Relaxed structures: Re(0001) on Y2SiO5(−111) (X2 oxyorthosilicate structure)

The metal film is strained to fit the substrate, and the learned potential PET-MAD placed it. DFT then relaxed the substrate's upper half and the film's two nearest planes, with the rest of the film rigid.

The substrate's slab alone (40 O, 8 Si and 16 Y atoms), relaxed in r2SCAN+rVV10:
64
Lattice="0.0849 7.9403 0 -9.5375 0 0 0 0 30.5379" pbc="T T F"
O -7.999 5.93 5.5
O -3.49 0.671 5.676
Y -0.515 5.414 5.823
Y -7.879 0.114 6.346
O -2.186 4.026 6.318
O -5.55 6.91 6.27
Si -4.835 0.364 6.511
O -6.074 1.439 6.547
O -0.557 7.296 6.732
O -9.173 1.95 7.126
Y -6.557 5.156 7.059
Y -1.949 1.122 7.151
O -4.619 4.204 7.642
O -9.205 4.611 7.642
Si -2.986 4.218 7.715
O -4.214 0.438 8.06
Si -8.74 3.123 8.179
O -7.638 6.921 8.176
O -7.147 3.366 8.405
O -2.463 5.534 8.537
O -2.709 2.829 8.592
Y -5.153 2.339 9.009
Y -0.366 6.321 9.042
O -1.608 0.215 9.237
O -9.395 2.911 9.652
Si -7.025 7.272 9.664
O -6.86 0.904 9.85
Y -3.55 7.168 9.813
O -5.685 6.387 9.869
Y -1.734 2.018 10.497
O -8.217 6.623 10.564
O -3.86 1.212 10.728
O -5.663 3.31 10.955
O -1.204 5.733 11.053
Y -7.746 2.47 11.176
O -3.724 6.05 11.825
O -2.669 3.578 11.857
Y -5.872 5.274 11.891
O -0.096 1.584 12.039
Si -2.392 5.146 12.003
O -7.893 4.273 12.459
Y -9.06 6.092 12.638
Y -4.352 2.152 12.701
O -6.778 1.659 13.092
O -6.968 6.894 13.172
O -2.35 1.119 13.27
Si -0.756 1.363 13.505
O -1.756 5.51 13.479
O -5.298 4.053 13.631
Si -6.519 0.275 13.98
O -0.213 7.811 14.038
O -4.886 0.275 14.058
Y -7.553 3.36 14.539
O -0.333 2.531 14.566
Y -2.853 7.269 14.61
O -8.865 5.122 14.959
O -3.432 3.04 15.121
Si -4.666 4.121 15.174
Y -1.621 4.372 15.322
O -7.326 0.487 15.371
O -3.85 5.508 15.404
Y -8.901 7.012 15.854
O -6.007 3.819 16.016
O -1.418 6.498 16.172

The strained film alone (48 Re atoms), relaxed in r2SCAN+rVV10:
48
Lattice="0.0849 7.9403 0 -9.5375 0 0 0 0 30.5379" pbc="T T F"
Re -9.12 0.228 18.437
Re -4.352 0.228 18.437
Re -6.722 1.551 18.437
Re -1.953 1.551 18.437
Re -9.092 2.875 18.437
Re -4.323 2.875 18.437
Re -6.694 4.198 18.437
Re -1.925 4.198 18.437
Re -9.064 5.521 18.437
Re -4.295 5.522 18.437
Re -6.665 6.845 18.437
Re -1.896 6.845 18.437
Re -7.544 0.23 20.565
Re -2.775 0.23 20.565
Re -5.145 1.553 20.565
Re -0.376 1.553 20.565
Re -7.515 2.877 20.565
Re -2.747 2.877 20.565
Re -5.117 4.2 20.565
Re -0.348 4.2 20.565
Re -7.487 5.524 20.565
Re -2.718 5.524 20.565
Re -5.088 6.847 20.565
Re -0.32 6.847 20.565
Re -9.131 0.225 22.887
Re -4.362 0.225 22.887
Re -6.732 1.548 22.887
Re -1.964 1.548 22.887
Re -9.103 2.872 22.887
Re -4.334 2.872 22.887
Re -6.704 4.195 22.887
Re -1.935 4.195 22.887
Re -9.074 5.518 22.887
Re -4.306 5.518 22.887
Re -6.676 6.842 22.887
Re -1.907 6.842 22.887
Re -7.541 0.225 25.113
Re -2.773 0.225 25.113
Re -5.143 1.548 25.113
Re -0.374 1.548 25.113
Re -7.513 2.872 25.113
Re -2.744 2.872 25.113
Re -5.114 4.195 25.113
Re -0.346 4.195 25.113
Re -7.485 5.518 25.113
Re -2.716 5.518 25.113
Re -5.086 6.842 25.113
Re -0.317 6.842 25.113
